Hexagonal CaNiCu4 from first principles

The starting structure is a guess, made by putting other elements into another crystal's structure, and relaxing or resizing it with learned potentials.

How was it computed?
Our DFT code relaxed the cell in r2SCAN, with our DFT code's soft PAW datasets, plane waves to 500 eV, Gaussian smearing of 0.1 eV. A copy was also relaxed with PBEsol (our DFT code).

Computing times, on virtual CPUs of a shared AMD EPYC server
Method | k-points | One run
r2SCAN (our DFT code) | 9×9×10 | 63 s on 1 CPU
PBEsol (our DFT code) | 9×9×10 | 44 s on 1 CPU
r2SCAN+rVV10 (VASP) | 9×9×10 | not given
HSE06 (our DFT code) | 7×7×8 | 44 s on 6 CPUs
One run is the wall time to compute the 6-atom cell from scratch, at fixed geometry with those k-points, plus any analysis of its bands, orbitals and charges, which differs between methods.

The properties listed below are for a state with no moment on Ni. The plasma energy is the unscreened one, from the bands' slopes on the Fermi surface, which was sampled on a fine grid of its own, and not on the k-mesh. It is not the plasmon's energy, which is shifted by transitions between bands. Among metals that have been measured, Drude fits to optical data mostly come within 10% of such values for simple and noble metals. They are up to about 40% lower for transition metals and their compounds, and lower still for strongly correlated ones. The mean over directions is a root mean square. The resistivity is only the part that phonons cause in a perfect, ordered crystal, by the Boltzmann equation with harmonic phonons and no thermal expansion. In tests, half of 74 compounds measured 1.1 to 2 times r2SCAN's value, or 1.2 to 2.1 times PBEsol's, in part from their defects. A quarter measured more, carbides often several times as much, and a few about a third less than was computed. The mean over directions is the inverse of the mean conductivity, and is near a polycrystal's value.

Where are the atoms?
data_CaNiCu4
_symmetry_space_group_name_H-M 'P-6m2'
_symmetry_Int_Tables_number 187
_cell_length_a 4.998
_cell_length_b 4.998
_cell_length_c 3.977
_cell_angle_alpha 90
_cell_angle_beta 90
_cell_angle_gamma 120
loop_
_atom_site_label
_atom_site_fract_x
_atom_site_fract_y
_atom_site_fract_z
Ca1 0 0 0
Ni1 0.3333 0.6667 0
Cu1 0.6667 0.3333 0
Cu2 0.0019 0.5009 0.5

What does the calculation predict?
Property | Method and value
Formation energy (eV/atom) | r2SCAN gives −0.116, PBEsol gives −0.118
Volume per atom (Å³) | r2SCAN gives 14.34, PBEsol gives 14.11
Resistivity from phonons at 300 K (mean over directions), in μΩ cm | r2SCAN gives 7.3, PBEsol gives 6.6
Drude plasma energy (mean over directions), in eV | r2SCAN gives 4.93, PBEsol gives 4.90

It has no band gap in r2SCAN. It has none in HSE06 either. BLYP in the program VASP disagrees on the volume per atom, giving 15.73 Å³.

What is known of its stability?
At 0 K, r2SCAN finds no imaginary vibration in a supercell of 72 atoms.